Relaxed surfaces of TeLi2N2H6 (P-3m1)

Miller indices refer to the conventional cell with roughly a = 4.5 Å, c = 8.3 Å. A slab's termination, or an adsorbate's site, needn't be the most stable one. Unless it was free, the lattice is the bulk crystal's, which may come from another functional.

A (0001) slab (12 H, 4 Li, 4 N and 2 Te atoms), relaxed in r2SCAN+rVV10 with the first 8 atoms held:
22
Lattice="4.7434 0 0 -2.3717 4.1079 0 0 0 28.4988" pbc="T T F"
N 0 2.739 12.907
H 0 1.775 13.254
H -0.834 3.22 13.254
H 0.834 3.22 13.254
H 1.537 0.888 15.245
H 3.206 0.888 15.245
H 2.372 2.333 15.245
N 2.372 1.369 15.592
H 1.546 0.893 7.097
H 3.197 0.893 7.097
H 2.372 2.323 7.097
N 2.372 1.369 7.438
Li 2.372 1.369 9.476
Te 0 0 10.181
Li 0 2.739 10.876
Li 2.372 1.369 17.623
Te 0 0 18.318
Li 0 2.739 19.023
N 0 2.739 21.061
H 0 1.785 21.402
H -0.826 3.215 21.402
H 0.826 3.215 21.402

A (01-13) slab (30 H, 10 Li, 10 N and 5 Te atoms), relaxed in r2SCAN+rVV10 with the first 23 atoms held:
55
Lattice="4.7434 0 0 -2.3717 14.7555 0 0 0 27.4352" pbc="T T F"
Te 2.372 3.431 11.458
Li 0 4.952 11.639
H 1.537 9.287 11.648
H 3.206 9.287 11.648
N 2.372 9.499 12.203
H 2.372 10.494 12.443
H 2.372 14.554 12.733
N 0 0.794 12.973
H 0.834 1.006 13.528
H 3.909 1.006 13.528
Li 2.372 5.341 13.537
Te 0 6.862 13.718
Li 2.372 8.383 13.898
H -0.834 12.718 13.907
H 0.834 12.718 13.907
N 0 12.93 14.462
H 0 13.925 14.702
H 2.372 3.23 14.992
N 2.372 4.225 15.232
H 1.537 4.437 15.787
H 3.206 4.437 15.787
Li 0 8.772 15.797
Te 2.372 10.293 15.977
H 2.372 2.915 6.759
H 1.554 1.513 7.037
H 3.19 1.513 7.037
N 2.372 2.057 7.297
H 0 10.878 9
Li 2.372 1.695 9.317
H 0.823 5.103 9.323
H 3.921 5.103 9.323
H 0 6.534 9.293
Te 2.372 14.69 9.283
Li 0 13.471 9.42
N 0 5.592 9.663
N 0 11.469 9.824
H -0.82 11.223 10.368
H 0.82 11.223 10.368
Li 0 1.893 11.293
Li 0 11.831 16.142
H 0.82 2.501 17.067
H 3.923 2.501 17.067
N 0 2.255 17.611
N 0 8.132 17.773
Li 0 0.253 18.015
H 0 7.19 18.142
H -0.823 8.621 18.112
H 0.823 8.621 18.112
Li 2.372 12.029 18.118
Te 0 13.79 18.152
H 0 2.846 18.435
N 2.372 11.666 20.138
H -1.554 12.211 20.399
H 1.554 12.211 20.399
H 2.372 10.809 20.676

A (0001) slab (18 H, 6 Li, 6 N and 3 Te atoms), relaxed in r2SCAN+rVV10 with the first 17 atoms held:
33
Lattice="4.7434 0 0 -2.3717 4.1079 0 0 0 36.6135" pbc="T T F"
H 0 1.775 13.254
H -0.834 3.22 13.254
H 0.834 3.22 13.254
H 1.537 0.888 15.245
H 3.206 0.888 15.245
H 2.372 2.333 15.245
N 2.372 1.369 15.592
Li 2.372 1.369 17.621
Te 0 0 18.307
Li 0 2.739 18.993
N 0 2.739 21.022
H 0 1.775 21.369
H -0.834 3.22 21.369
H 0.834 3.22 21.369
H 1.537 0.888 23.359
H 3.206 0.888 23.359
H 2.372 2.333 23.359
H 1.546 0.893 7.129
H 3.197 0.893 7.129
H 2.372 2.322 7.129
N 2.372 1.369 7.471
Li 2.372 1.369 9.51
Te 0 0 10.21
Li 0 2.739 10.896
N 0 2.739 12.93
N 2.372 1.369 23.684
Li 2.372 1.369 25.718
Te 0 0 26.403
Li 0 2.739 27.104
N 0 2.739 29.143
H 0 1.786 29.484
H -0.825 3.215 29.484
H 0.825 3.215 29.484
